Relaxed structures from a DFT study of interstitial H near the interface of Si2N2O on Si(001)

They can include metastable forms and reference structures, such as a clean host or a free molecule. Learned potentials proposed many of the starting structures, and made any amorphous part.

A periodic cell (H9N50O25Si161, charge +1), relaxed in HSE06:
245
Lattice="11.5491 0 0 0 11.5491 0 -0.0578 0.2343 28.0609" pbc="T T T"
O 7.334 7.476 0.08
N 11.331 0.208 0.187
N 3.524 3.277 0.409
Si 9.489 3.916 0.738
Si 6.544 11.49 0.687
Si 1.382 0.274 0.934
Si 5.878 7.626 0.855
Si 1.346 7.717 0.904
Si 9.7 0.091 0.998
Si 5.123 3.677 0.96
Si 10.464 7.795 1.012
Si 2.108 3.969 1.203
Si 5.834 1.796 2.141
Si 9.613 5.866 2.103
Si 5.958 9.638 2.095
Si 1.889 9.754 2.054
Si 5.584 5.71 2.193
Si 9.535 2.058 2.257
Si 9.752 9.669 2.266
Si 1.676 2.032 2.449
Si 1.92 5.957 2.38
Si 3.897 9.746 3.382
Si 3.82 1.904 3.506
Si 7.636 5.815 3.461
Si 7.642 1.988 3.613
Si 11.469 5.765 3.611
Si 7.778 9.614 3.575
Si 0.086 9.73 3.63
Si 3.828 5.928 3.7
Si 11.356 2.035 3.763
Si 3.833 3.879 4.875
Si 7.672 3.941 4.909
Si 7.678 7.705 4.923
Si 11.528 7.755 4.929
Si 3.865 7.896 4.924
Si 3.829 11.581 4.897
Si 7.702 11.575 4.92
Si 11.51 0.064 5.022
Si 11.475 3.943 5.062
Si 1.925 0.072 6.302
Si 5.76 0.06 6.263
Si 1.929 3.898 6.277
Si 5.742 3.941 6.256
Si 9.54 3.942 6.347
Si 9.599 7.749 6.306
Si 1.921 7.788 6.278
Si 5.766 7.805 6.309
Si 9.578 11.591 6.345
Si 5.759 2.014 7.61
Si 1.938 5.832 7.616
Si 5.733 5.846 7.643
Si 1.92 2.002 7.654
Si 9.579 1.999 7.668
Si 9.584 5.846 7.699
Si 1.896 9.702 7.661
Si 5.762 9.727 7.671
Si 9.574 9.675 7.694
Si 3.845 2.035 8.993
Si 7.655 2.019 9.012
Si 11.527 2.012 8.996
Si 0.01 5.811 8.986
Si 3.821 5.828 9.018
Si 7.647 5.845 9.033
Si 3.827 9.726 9.022
Si 11.527 9.7 9.026
Si 7.656 9.729 9.061
Si 0.004 7.733 10.325
Si 3.823 7.768 10.332
Si -0.022 0.107 10.362
Si 3.834 0.142 10.362
Si 7.658 0.135 10.402
Si -0.008 3.911 10.399
Si 3.814 3.917 10.416
Si 7.659 3.915 10.414
Si 7.642 7.775 10.365
Si 9.614 7.744 11.639
Si 9.608 0.128 11.724
Si 1.909 0.185 11.715
Si 5.716 7.744 11.71
Si 1.917 7.776 11.695
Si 5.727 0.154 11.762
Si 1.891 3.915 11.814
Si 5.731 3.901 11.789
Si 9.609 3.912 11.762
Si 9.622 9.678 12.941
Si 1.907 9.766 12.944
Si 5.698 9.707 12.972
Si 5.739 5.835 13.114
Si 1.918 5.89 13.113
Si 9.574 5.877 13.062
Si 5.719 2.033 13.249
Si 9.651 2.004 13.175
Si 1.884 2.015 13.256
Si 7.663 9.569 14.196
Si 3.78 9.74 14.319
Si -0.001 9.867 14.265
Si 11.494 6.019 14.392
Si 7.728 1.967 14.525
Si 3.843 5.823 14.51
Si 7.669 5.803 14.464
Si 3.787 2.007 14.695
Si 11.511 2.067 14.684
Si -0.031 8.042 15.646
Si 7.659 11.392 15.585
Si 3.787 7.849 15.687
Si 7.582 7.778 15.723
Si -0.005 4.212 15.85
Si 7.805 3.921 15.9
Si 3.803 11.473 15.903
Si 11.44 11.53 15.935
Si 3.793 4.013 16.079
Si 9.541 8.266 16.882
Si 5.849 10.707 16.887
Si 1.866 7.939 17.024
Si 5.638 8.192 17.06
Si 5.879 3.683 17.221
Si 9.368 11.148 17.154
Si 9.725 4.459 17.305
Si 1.792 4.65 17.329
Si 1.835 11.162 17.253
N 1.727 6.362 17.945
O 9.299 1.028 18.005
N 1.899 9.504 17.971
N 9.101 9.623 18.041
N 6.101 2.212 18.263
H 10.048 3.4 18.281
Si 9.767 6.631 18.426
O 5.278 7.269 18.42
O 1.479 3.515 18.519
N 1.961 0.699 18.621
N 6.253 4.705 18.63
Si 6.176 0.512 18.714
N 8.263 7.191 19.077
Si 5.428 5.983 19.419
Si 8.868 1.485 19.482
Si 1.762 2.239 19.461
Si 6.665 3.287 19.492
Si 1.159 6.692 19.545
Si 8.302 8.882 19.46
N 11.049 7.143 19.565
N 4.874 11.232 19.593
Si 3.343 0.374 19.708
Si 1.669 9.537 19.677
N 7.513 0.505 19.875
H 7.88 6.693 19.872
O 6.82 9.411 19.944
N 3.411 2.083 19.978
N 8.265 3.045 19.958
N 4.024 5.137 20.013
O 0.104 9.735 20.077
N 2.125 7.989 20.294
O 10.163 1.231 20.43
Si 4.174 3.451 20.63
N 1.292 5.383 20.6
N 2.548 10.682 20.631
Si 10.86 8.45 20.689
Si 5.507 10.032 20.745
O 5.753 3.159 20.849
O 6.226 6.473 20.808
N 9.242 8.831 20.92
N 0.931 2.364 21.093
H 0.508 5.372 21.239
Si 2.848 5.39 21.259
N 4.72 8.605 21.436
Si 7.481 0.358 21.584
Si 10.869 2.09 21.607
Si 8.454 3.28 21.671
O 10.07 3.51 21.791
Si 3.065 8.118 21.776
N 3.166 3.855 21.924
N 6.001 11.177 21.985
H 7.73 4.458 22.124
Si 5.903 7.462 22.078
O -0.046 8.135 22.159
Si 2.417 10.765 22.304
N 8.687 10.99 22.345
Si 1.745 3.133 22.407
N 8.04 1.789 22.48
N 3.002 6.551 22.488
Si 8.682 9.302 22.46
N 7.174 8.469 22.721
O 3.581 11.707 22.831
O 1.061 11.399 22.882
N 2.562 9.227 22.98
Si 5.122 0.336 23.244
N 10.732 1.422 23.232
H 5.974 2.588 23.335
Si 9.107 0.725 23.41
N 5.125 2.052 23.43
N 5.378 6.399 23.445
N 0.875 4.224 23.465
H 6.809 8.774 23.622
Si 11.081 8.04 23.719
Si 0.738 1.028 23.93
N 2.13 2.188 23.854
O 7.945 6.043 23.862
N 10.533 6.456 23.948
N 9.736 9.117 23.893
Si 3.777 6.007 23.953
Si 11.286 5.023 24.347
Si 3.856 2.649 24.369
N 3.496 4.351 24.515
Si 6.52 5.985 24.605
Si 2.154 9.309 24.637
Si 9.199 5.919 24.83
N 0.854 8.141 24.83
N 5.44 11.354 24.826
Si 1.867 3.944 24.92
H 1.657 10.614 24.948
N 8.53 11.576 24.914
N 9.868 4.328 25.016
H 5.234 10.413 25.127
O 6.535 4.5 25.255
Si 9.223 10.039 25.265
N 3.219 6.818 25.371
O 0.608 0.734 25.501
O 6.445 7.153 25.739
N 0.853 5.348 25.758
Si 1.534 6.93 25.837
O 3.392 9.311 25.76
N 4.081 2.026 25.974
Si 5.431 0.972 26.069
N 6.865 1.965 26.142
O 8.118 9.189 26.108
O 8.911 6.67 26.237
O 10.445 10.495 26.246
N 9.806 1.734 26.343
Si 8.26 0.982 26.383
N 1.656 3.142 26.422
Si 9.758 3.427 26.459
Si 10.985 0.472 26.571
Si 6.877 3.629 26.609
Si 7.707 7.712 26.595
Si 3.523 7.95 26.652
Si 2.962 2.357 27.228
Si 0.82 4.339 27.335
N 8.374 3.884 27.37
N 1.961 7.595 27.374
O 5.451 11.685 27.47
O 5.778 4.201 27.601
N 10.779 4.023 27.69
O 4.687 8.015 27.729
H 10.003 8.166 27.66
O 2.436 0.937 27.849
N 8.143 0.29 28.01

A periodic cell (H9N50O25Si161, net moment 1 μB), relaxed in HSE06:
245
Lattice="11.5491 0 0 0 11.5491 0 -0.0578 0.2343 28.0609" pbc="T T T"
O 7.34 7.489 0.093
N 11.324 0.234 0.161
N 3.504 3.328 0.365
Si 9.5 3.914 0.718
Si 6.543 11.501 0.67
Si 1.377 0.332 0.887
Si 5.098 3.696 0.939
Si 5.883 7.635 0.862
Si 1.361 7.758 0.894
Si 9.702 0.104 0.975
Si 10.474 7.806 1.004
Si 2.079 4.018 1.14
Si 1.889 9.803 2.03
Si 5.816 1.81 2.12
Si 9.621 5.868 2.087
Si 5.96 9.653 2.091
Si 9.528 2.064 2.247
Si 5.582 5.715 2.191
Si 9.756 9.681 2.25
Si 1.671 2.083 2.409
Si 1.919 5.98 2.361
Si 7.641 5.815 3.449
Si 3.893 9.761 3.369
Si 3.804 1.915 3.485
Si 7.63 1.992 3.594
Si 11.473 5.776 3.597
Si 7.783 9.621 3.565
Si 0.091 9.748 3.613
Si 11.36 2.043 3.74
Si 3.821 5.933 3.691
Si 3.824 0.043 4.883
Si 3.83 3.882 4.864
Si 7.67 3.94 4.898
Si 7.68 7.707 4.909
Si 11.53 7.766 4.913
Si 3.862 7.902 4.911
Si 7.698 11.581 4.908
Si 11.511 0.076 5.009
Si 11.476 3.948 5.048
Si 5.74 3.938 6.246
Si 1.923 0.072 6.293
Si 5.755 0.061 6.251
Si 1.928 3.895 6.268
Si 9.541 3.937 6.336
Si 1.921 7.788 6.268
Si 5.765 7.804 6.295
Si 9.601 7.751 6.294
Si 9.577 11.595 6.331
Si 1.92 1.997 7.649
Si 5.758 2.009 7.605
Si 1.937 5.828 7.606
Si 5.732 5.843 7.632
Si 9.579 1.995 7.663
Si 9.584 5.842 7.687
Si 1.895 9.7 7.652
Si 5.76 9.725 7.66
Si 9.574 9.676 7.681
Si 3.845 2.023 8.99
Si 7.654 2.006 9.01
Si 11.527 2.001 8.992
Si 0.009 5.801 8.977
Si 3.82 5.818 9.009
Si 7.646 5.834 9.023
Si 3.826 9.716 9.015
Si 11.527 9.691 9.017
Si 7.655 9.721 9.05
Si 0.003 7.721 10.316
Si 3.822 7.755 10.326
Si -0.02 0.094 10.359
Si 3.834 0.126 10.362
Si 7.657 0.118 10.404
Si -0.008 3.899 10.393
Si 3.814 3.905 10.412
Si 7.659 3.902 10.408
Si 7.641 7.764 10.354
Si 9.612 7.727 11.63
Si 9.612 0.105 11.723
Si 1.91 0.164 11.718
Si 5.717 7.727 11.703
Si 1.915 7.758 11.688
Si 5.724 0.128 11.769
Si 1.891 3.897 11.81
Si 5.731 3.881 11.787
Si 9.61 3.892 11.758
Si 1.904 9.741 12.947
Si 9.624 9.653 12.941
Si 5.692 9.676 12.983
Si 5.743 5.818 13.108
Si 1.919 5.871 13.109
Si 9.572 5.859 13.053
Si 9.655 1.98 13.173
Si 1.885 1.995 13.256
Si 5.717 2.01 13.251
Si 7.667 9.542 14.198
Si 3.769 9.694 14.335
Si -0.001 9.823 14.274
Si 11.49 5.991 14.384
Si 7.731 1.94 14.521
Si 3.848 5.8 14.502
Si 7.673 5.78 14.46
Si 3.785 1.982 14.702
Si 11.513 2.037 14.687
Si 7.656 11.366 15.586
Si 3.771 7.801 15.717
Si 7.598 7.752 15.726
Si -0.025 7.996 15.663
Si -0.005 4.189 15.845
Si 7.813 3.893 15.893
Si 3.793 11.436 15.904
Si 11.436 11.488 15.937
Si 3.802 4.002 16.076
Si 9.552 8.225 16.907
Si 5.843 10.685 16.888
Si 1.848 7.86 17.081
Si 5.65 8.171 17.052
Si 5.892 3.664 17.219
Si 9.362 11.117 17.159
Si 9.726 4.429 17.308
Si 1.794 4.639 17.323
Si 1.826 11.096 17.257
O 9.284 1 17.998
N 1.68 6.298 18.028
N 1.903 9.439 17.977
N 9.102 9.592 18.044
N 6.081 2.19 18.251
H 10.049 3.356 18.269
O 5.323 7.252 18.414
O 1.498 3.492 18.479
Si 9.768 6.589 18.463
N 1.936 0.647 18.605
N 6.305 4.683 18.615
Si 6.153 0.493 18.717
N 8.261 7.163 19.089
Si 1.73 2.197 19.414
Si 5.5 5.967 19.411
Si 8.845 1.455 19.478
Si 6.639 3.254 19.495
Si 8.305 8.856 19.472
N 11.018 7.043 19.647
N 4.859 11.209 19.596
Si 3.317 0.332 19.708
Si 1.111 6.551 19.682
Si 1.657 9.448 19.68
N 7.49 0.482 19.868
H 7.902 6.684 19.908
O 6.823 9.395 19.927
N 3.37 2.04 19.961
N 8.241 3.013 19.953
N 4.106 5.119 19.981
O 0.083 9.649 20.029
N 2.106 7.903 20.335
O 10.118 1.165 20.435
N 2.531 10.611 20.607
Si 4.118 3.402 20.653
Si 10.848 8.401 20.723
Si 5.52 10.018 20.744
O 5.708 3.112 20.833
N 1.337 5.309 20.789
O 6.258 6.468 20.819
N 0.805 2.48 20.924
N 9.231 8.799 20.937
Si 2.999 5.46 21.222
N 4.736 8.595 21.423
Si 7.488 0.343 21.584
Si 10.841 2.061 21.58
Si 8.434 3.262 21.666
O 10.043 3.488 21.767
Si 1.338 3.884 21.782
Si 3.088 8.142 21.787
N 3.056 3.872 21.866
N 6.022 11.144 21.985
H 7.697 4.438 22.109
Si 5.907 7.446 22.098
O -0.033 8.201 22.194
Si 2.421 10.768 22.282
N 8.701 10.982 22.334
N 8.037 1.773 22.477
N 3.094 6.582 22.485
Si 8.679 9.299 22.475
N 7.169 8.468 22.735
O 3.61 11.718 22.726
O 1.074 11.426 22.826
N 2.59 9.245 22.987
Si 5.128 0.328 23.222
N 10.748 1.413 23.198
Si 9.133 0.72 23.398
N 5.158 2.039 23.385
H 6.035 2.538 23.41
N 0.763 4.198 23.426
N 5.383 6.385 23.462
H 1.451 6.375 23.594
H 6.793 8.789 23.626
Si 11.09 8.1 23.757
Si 0.807 1.082 23.879
O 7.947 6.046 23.874
N 9.722 9.146 23.911
N 2.194 2.121 23.961
Si 3.775 5.976 23.988
N 10.52 6.527 23.96
Si 3.86 2.61 24.3
N 3.47 4.321 24.431
Si 11.337 5.134 24.409
Si 6.526 5.978 24.616
Si 2.199 9.379 24.648
Si 1.869 3.673 24.673
Si 9.207 5.945 24.838
N 5.404 11.367 24.819
N 0.853 8.279 24.881
H 1.832 10.74 24.906
N 8.519 11.588 24.901
N 9.894 4.374 25.022
H 5.208 10.427 25.132
O 6.532 4.49 25.253
Si 9.194 10.054 25.277
O 0.551 0.703 25.437
N 3.216 6.819 25.387
Si 1.515 6.989 25.837
O 6.432 7.138 25.76
O 3.439 9.318 25.76
N 0.694 5.522 25.867
N 4.123 2.089 25.968
Si 5.418 0.992 26.067
N 6.863 1.97 26.142
O 8.073 9.204 26.104
O 8.901 6.694 26.247
N 9.794 1.753 26.321
N 1.627 3.233 26.34
O 10.393 10.504 26.286
Si 8.258 0.998 26.367
Si 9.77 3.449 26.443
Si 10.969 0.486 26.537
Si 6.879 3.632 26.609
Si 7.692 7.721 26.6
Si 3.539 7.954 26.654
Si 2.938 2.435 27.148
Si 0.801 4.421 27.257
N 8.379 3.892 27.363
N 1.981 7.656 27.378
O 5.45 11.683 27.46
O 5.799 4.226 27.611
N 10.791 3.993 27.699
O 4.7 8.019 27.737
H 10.004 8.176 27.656
O 2.405 1.015 27.791
N 8.141 0.304 28.001

A periodic cell (H9N50O25Si161, charge -1), relaxed in HSE06:
245
Lattice="11.5491 0 0 0 11.5491 0 -0.0578 0.2343 28.0609" pbc="T T T"
O 7.339 7.482 0.083
N 11.319 0.241 0.16
N 3.512 3.323 0.375
Si 9.486 3.885 0.703
Si 6.545 11.501 0.662
Si 5.88 7.628 0.842
Si 1.37 7.741 0.815
Si 1.373 0.328 0.882
Si 5.103 3.692 0.942
Si 9.7 0.098 0.97
Si 10.48 7.792 0.979
Si 2.084 3.996 1.163
Si 1.881 9.781 2.003
Si 5.813 1.802 2.122
Si 9.62 5.854 2.066
Si 5.96 9.646 2.079
Si 5.583 5.715 2.188
Si 9.758 9.665 2.234
Si 9.512 2.051 2.251
Si 1.921 5.987 2.336
Si 1.676 2.065 2.42
Si 7.645 5.809 3.439
Si 3.886 9.753 3.352
Si 3.805 1.901 3.49
Si 7.622 1.977 3.602
Si 11.475 5.773 3.577
Si 7.784 9.612 3.553
Si 0.092 9.74 3.597
Si 11.353 2.037 3.737
Si 3.815 5.931 3.679
Si 3.828 3.879 4.856
Si 7.669 3.934 4.893
Si 7.679 7.699 4.902
Si 11.528 7.76 4.901
Si 3.861 7.898 4.901
Si 3.825 11.577 4.88
Si 7.694 11.566 4.909
Si 11.508 0.066 5
Si 11.475 3.947 5.035
Si 5.737 3.933 6.24
Si 1.92 0.064 6.286
Si 1.925 3.89 6.26
Si 9.542 3.933 6.328
Si 9.601 7.745 6.286
Si 1.919 7.783 6.259
Si 5.764 7.799 6.288
Si 5.752 11.597 6.252
Si 9.577 11.585 6.327
Si 1.919 1.991 7.641
Si 5.756 2.003 7.599
Si 1.935 5.824 7.6
Si 5.73 5.838 7.628
Si 1.893 9.693 7.648
Si 9.578 1.99 7.656
Si 9.582 5.837 7.681
Si 5.758 9.715 7.661
Si 9.573 9.668 7.679
Si 3.843 2.017 8.986
Si 7.653 2.001 9.004
Si 11.526 1.995 8.987
Si 0.008 5.796 8.973
Si 3.818 5.814 9.005
Si 7.645 5.83 9.019
Si 3.823 9.709 9.014
Si 11.526 9.685 9.015
Si 7.654 9.715 9.05
Si 0.001 7.716 10.315
Si 3.82 7.75 10.326
Si -0.022 0.089 10.356
Si 3.832 0.121 10.36
Si 7.656 0.114 10.402
Si -0.009 3.894 10.389
Si 3.813 3.9 10.409
Si 7.657 3.897 10.405
Si 7.64 7.758 10.354
Si 9.611 7.722 11.63
Si 9.611 0.101 11.722
Si 1.908 0.16 11.717
Si 5.715 7.722 11.703
Si 1.912 7.753 11.688
Si 5.723 0.123 11.769
Si 1.889 3.893 11.808
Si 5.729 3.878 11.785
Si 9.608 3.889 11.756
Si 9.623 9.649 12.941
Si 1.902 9.737 12.947
Si 5.691 9.671 12.986
Si 5.741 5.813 13.109
Si 1.917 5.867 13.11
Si 9.572 5.855 13.053
Si 9.653 1.977 13.173
Si 1.883 1.992 13.257
Si 5.715 2.007 13.251
Si 7.667 9.538 14.2
Si 3.766 9.691 14.337
Si -0.002 9.821 14.276
Si 11.489 5.988 14.386
Si 7.73 1.938 14.522
Si 3.845 5.796 14.504
Si 7.672 5.777 14.461
Si 3.782 1.981 14.704
Si 11.511 2.037 14.689
Si 7.654 11.364 15.587
Si 7.601 7.748 15.731
Si 3.766 7.797 15.719
Si -0.026 7.994 15.666
Si 7.813 3.893 15.895
Si -0.007 4.19 15.85
Si 3.789 11.434 15.907
Si 11.436 11.487 15.938
Si 3.795 4 16.08
Si 9.555 8.222 16.916
Si 5.842 10.683 16.89
Si 1.844 7.857 17.09
Si 5.648 8.166 17.052
Si 5.888 3.661 17.217
Si 9.361 11.118 17.161
Si 9.724 4.434 17.315
Si 1.787 4.641 17.337
Si 1.823 11.098 17.265
O 9.283 1 17.996
N 1.669 6.299 18.037
N 1.903 9.437 17.973
N 9.101 9.593 18.041
N 6.078 2.188 18.243
H 10.051 3.352 18.264
O 5.317 7.242 18.405
O 1.488 3.488 18.481
Si 9.774 6.594 18.484
N 1.926 0.65 18.607
N 6.304 4.681 18.606
Si 6.149 0.494 18.719
N 8.261 7.17 19.089
Si 1.722 2.2 19.432
Si 5.489 5.957 19.408
Si 8.847 1.457 19.481
Si 6.639 3.251 19.49
Si 8.308 8.863 19.48
N 4.856 11.207 19.59
Si 3.312 0.33 19.711
Si 1.108 6.55 19.706
N 11.015 7.043 19.67
Si 1.655 9.444 19.681
N 7.487 0.488 19.863
N 8.241 3.017 19.943
H 7.884 6.692 19.901
O 6.825 9.404 19.92
N 3.369 2.038 19.954
N 4.096 5.105 19.964
O 0.077 9.649 20.002
N 2.103 7.905 20.338
O 10.124 1.172 20.429
N 2.527 10.607 20.598
Si 4.114 3.397 20.651
Si 10.852 8.416 20.74
Si 5.519 10.016 20.746
O 5.707 3.106 20.824
N 1.337 5.303 20.799
O 6.255 6.46 20.804
N 0.81 2.485 20.94
N 9.233 8.812 20.938
Si 3.003 5.454 21.225
N 4.745 8.59 21.408
Si 7.478 0.353 21.583
Si 10.843 2.064 21.588
Si 8.434 3.268 21.662
O 10.04 3.487 21.757
Si 1.336 3.89 21.826
Si 3.097 8.133 21.796
N 3.061 3.864 21.867
N 6.015 11.149 21.981
H 7.692 4.446 22.09
Si 5.904 7.43 22.096
O -0.023 8.265 22.208
Si 2.425 10.763 22.277
N 8.687 10.99 22.323
N 8.031 1.781 22.47
N 3.129 6.577 22.462
Si 8.673 9.308 22.48
O 3.608 0.198 22.669
N 7.176 8.449 22.734
O 1.064 11.411 22.803
N 2.628 9.252 22.991
Si 5.113 0.337 23.213
N 10.742 1.397 23.194
Si 9.125 0.721 23.395
N 5.157 2.046 23.388
H 6.038 2.537 23.435
N 5.405 6.355 23.446
N 0.739 4.161 23.452
H 6.821 8.723 23.649
Si 11.111 8.187 23.787
Si 0.802 1.054 23.875
O 7.98 6.002 23.888
N 9.713 9.199 23.912
N 2.199 2.085 23.975
Si 3.776 5.968 23.971
N 10.532 6.618 23.99
H 1.293 6.335 24.103
Si 3.86 2.616 24.308
N 3.447 4.312 24.432
Si -0.029 5.324 24.439
Si 6.548 5.958 24.604
Si 1.846 3.63 24.672
Si 2.238 9.446 24.661
Si 9.264 5.939 24.842
H 2.061 10.867 24.823
N 5.372 11.371 24.811
N 0.844 8.45 24.928
N 8.492 11.602 24.895
N 10.009 4.425 25.033
H 5.159 10.434 25.125
O 6.508 4.472 25.247
Si 9.163 10.07 25.283
O 0.536 0.651 25.426
N 3.256 6.843 25.352
Si 1.519 6.977 25.677
O 6.437 7.12 25.746
O 3.466 9.339 25.778
N 4.123 2.096 25.977
Si 5.41 0.991 26.064
N 6.854 1.968 26.145
N 0.655 5.576 26.05
O 8.042 9.204 26.092
O 8.904 6.696 26.248
N 9.794 1.766 26.298
O 10.334 10.523 26.321
Si 8.26 1.016 26.36
N 1.613 3.236 26.354
Si 9.81 3.476 26.414
Si 10.952 0.491 26.533
Si 6.884 3.632 26.6
Si 7.692 7.71 26.585
Si 3.527 7.952 26.641
Si 2.932 2.444 27.149
N 8.392 3.897 27.331
Si 0.788 4.415 27.308
N 1.981 7.667 27.321
O 5.449 11.678 27.456
O 5.822 4.221 27.628
H 9.977 8.183 27.646
N 10.795 3.917 27.747
O 4.697 8.004 27.731
O 2.404 1.02 27.796
N 8.14 0.315 27.999

A periodic cell (H9N50O25Si161, charge -1), relaxed in HSE06:
245
Lattice="11.5491 0 0 0 11.5491 0 -0.0578 0.2343 28.0609" pbc="T T T"
O 7.352 7.56 0.12
N 11.325 0.226 0.169
N 3.538 3.354 0.457
Si 6.551 11.514 0.677
Si 9.516 3.863 0.791
Si 1.368 0.384 0.897
Si 5.892 7.679 0.874
Si 1.419 7.84 0.937
Si 9.703 0.094 0.974
Si 5.134 3.716 0.997
Si 10.52 7.805 0.999
Si 2.116 4.026 1.257
Si 9.663 5.866 2.092
Si 5.965 9.68 2.117
Si 1.903 9.865 2.077
Si 5.837 1.812 2.152
Si 5.614 5.75 2.208
Si 9.769 9.672 2.249
Si 9.529 2.027 2.301
Si 1.965 6.031 2.394
Si 1.691 2.082 2.47
Si 3.908 9.784 3.402
Si 3.829 1.903 3.516
Si 7.678 5.827 3.454
Si 7.636 1.974 3.638
Si 11.506 5.794 3.609
Si 7.801 9.623 3.574
Si 0.093 9.769 3.631
Si 3.86 5.953 3.72
Si 11.367 2.036 3.778
Si 3.849 0.048 4.922
Si 3.852 3.887 4.871
Si 7.689 3.945 4.903
Si 7.701 7.71 4.919
Si 0 7.78 4.923
Si 3.888 7.919 4.936
Si 7.711 11.567 4.939
Si 11.52 0.076 5.043
Si 11.496 3.959 5.055
Si 1.938 0.069 6.314
Si 5.774 0.054 6.281
Si 1.947 3.893 6.272
Si 5.759 3.938 6.251
Si 9.56 3.942 6.338
Si 1.939 7.792 6.278
Si 5.79 7.809 6.31
Si 9.621 7.755 6.301
Si 9.589 11.594 6.355
Si 5.777 2.011 7.612
Si 1.953 5.826 7.608
Si 5.747 5.84 7.634
Si 1.935 1.998 7.656
Si 9.594 2.001 7.667
Si 9.6 5.842 7.686
Si 1.912 9.696 7.667
Si 5.779 9.72 7.68
Si 9.591 9.673 7.693
Si -0.008 1.997 8.995
Si 3.862 2.018 8.993
Si 7.671 2.006 9.011
Si 0.023 5.792 8.975
Si 3.835 5.811 9.008
Si 7.663 5.825 9.018
Si -0.008 9.684 9.023
Si 3.843 9.708 9.024
Si 7.675 9.719 9.057
Si 0.014 7.711 10.311
Si 3.837 7.745 10.325
Si 7.659 7.755 10.338
Si -0.009 0.087 10.359
Si 3.85 0.12 10.362
Si 7.675 0.117 10.4
Si 0.004 3.893 10.393
Si 3.829 3.898 10.411
Si 7.673 3.897 10.406
Si 9.619 7.715 11.615
Si 9.622 0.097 11.721
Si 1.923 0.151 11.711
Si 1.925 7.744 11.676
Si 5.742 7.711 11.682
Si 5.744 0.119 11.761
Si 1.904 3.886 11.804
Si 5.747 3.869 11.782
Si 9.62 3.881 11.756
Si 9.628 9.637 12.926
Si 1.914 9.723 12.933
Si 9.573 5.852 13.036
Si 5.722 9.656 12.955
Si 5.768 5.81 13.089
Si 1.928 5.862 13.095
Si 1.895 1.98 13.245
Si 5.734 1.995 13.242
Si 9.662 1.968 13.171
Si 7.679 9.522 14.194
Si 0 9.806 14.249
Si 3.8 9.658 14.288
Si 11.489 5.988 14.354
Si 7.741 1.924 14.524
Si 3.87 5.795 14.465
Si 7.685 5.763 14.457
Si -0.025 2.022 14.675
Si 3.798 1.959 14.68
Si -0.028 7.984 15.642
Si 7.667 11.344 15.583
Si 7.599 7.732 15.725
Si 3.787 7.784 15.695
Si -0.009 4.188 15.804
Si 3.82 11.387 15.847
Si 7.822 3.879 15.896
Si 11.441 11.46 15.913
Si 3.828 3.997 16.016
Si 9.555 8.204 16.902
Si 5.85 10.651 16.875
Si 1.853 7.838 17.046
Si 5.65 8.137 17.06
Si 5.885 3.649 17.207
Si 1.822 4.65 17.224
Si 1.859 11.012 17.171
Si 9.371 11.092 17.159
Si 9.742 4.41 17.302
O 9.291 0.971 17.996
N 1.698 6.286 17.97
N 1.897 9.395 17.956
N 9.109 9.568 18.038
N 6.059 2.158 18.211
H 10.076 3.329 18.25
O 1.564 3.442 18.301
O 5.313 7.221 18.418
N 2.014 0.579 18.466
Si 9.777 6.567 18.457
N 6.26 4.655 18.616
Si 6.14 0.465 18.701
N 8.268 7.139 19.079
Si 1.754 2.123 19.206
Si 5.472 5.941 19.44
Si 8.825 1.424 19.474
Si 6.597 3.211 19.476
Si 8.314 8.832 19.478
Si 1.136 6.532 19.632
N 11.037 7.022 19.615
N 4.86 11.164 19.577
Si 3.325 0.303 19.653
Si 1.654 9.43 19.672
N 7.465 0.454 19.85
N 3.371 2.016 19.848
N 8.199 2.982 19.907
H 7.893 6.658 19.891
O 6.829 9.367 19.925
N 4.092 5.097 20.029
O 0.087 9.609 20.056
N 2.113 7.882 20.306
O 10.049 1.125 20.471
N 0.756 2.364 20.585
Si 4.078 3.365 20.615
N 2.498 10.638 20.577
N 1.346 5.255 20.686
Si 10.858 8.345 20.739
Si 5.522 9.992 20.746
O 5.666 3.048 20.809
O 6.248 6.46 20.831
N 9.243 8.772 20.934
Si 2.956 5.406 21.278
N 4.728 8.584 21.427
Si 10.872 2.093 21.509
Si 1.287 3.729 21.499
Si 7.47 0.333 21.575
Si 8.401 3.239 21.62
O 9.996 3.483 21.655
N 2.98 3.774 21.826
Si 3.076 8.103 21.779
N 6.009 11.127 21.982
H 7.663 4.417 22.062
Si 5.896 7.439 22.121
O 11.489 8.082 22.212
Si 2.4 10.793 22.26
N 8.69 10.979 22.313
N 8.006 1.767 22.46
N 3.083 6.56 22.49
Si 8.693 9.297 22.468
H 0.361 3.511 22.589
N 7.181 8.46 22.734
O 1.106 11.514 22.848
O 3.605 11.704 22.75
N 2.531 9.249 22.922
Si 5.128 0.305 23.235
N 10.744 1.457 23.162
Si 9.139 0.729 23.362
N 5.153 2.007 23.393
H 6.017 2.529 23.383
N 5.359 6.43 23.503
H 6.815 8.775 23.631
Si 11.097 8.084 23.797
Si 0.796 1.178 23.889
N 1.128 4.961 23.934
O 7.931 6.019 23.898
N 9.763 9.191 23.878
N 2.134 2.271 24.004
Si 3.734 5.971 24.02
N 10.484 6.59 24.187
Si 3.866 2.616 24.301
N 3.667 4.306 24.446
Si 6.505 5.995 24.648
Si 2.222 9.355 24.6
Si 1.991 3.849 24.746
Si 11.395 5.326 24.836
N 5.408 11.364 24.841
Si 9.162 5.902 24.907
N 0.9 8.258 24.877
H 1.86 10.711 24.918
N 8.527 11.589 24.881
N 9.951 4.385 25.159
H 5.169 10.434 25.158
O 6.58 4.521 25.325
Si 9.217 10.059 25.253
O 0.564 0.747 25.444
N 3.156 6.741 25.492
O 3.56 9.254 25.6
O 6.393 7.182 25.774
N 4.101 2.085 25.987
Si 1.483 7.075 26.015
Si 5.406 1.003 26.079
O 8.121 9.177 26.082
N 6.864 1.97 26.158
N 9.793 1.728 26.326
O 8.783 6.597 26.335
O 10.412 10.505 26.273
Si 8.257 0.987 26.354
N 1.719 3.474 26.423
N 0.415 5.857 26.43
Si 10.98 0.482 26.535
Si 9.807 3.409 26.534
Si 7.67 7.727 26.616
Si 3.595 7.982 26.628
Si 6.907 3.628 26.655
Si 2.956 2.532 27.182
N 8.4 3.835 27.447
Si 0.782 4.504 27.441
N 2.063 7.893 27.429
O 5.442 11.697 27.482
O 5.82 4.208 27.658
O 4.746 8.078 27.729
H 10.04 8.167 27.654
O 2.361 1.116 27.798
N 10.831 3.83 27.834
N 8.142 0.294 28.003
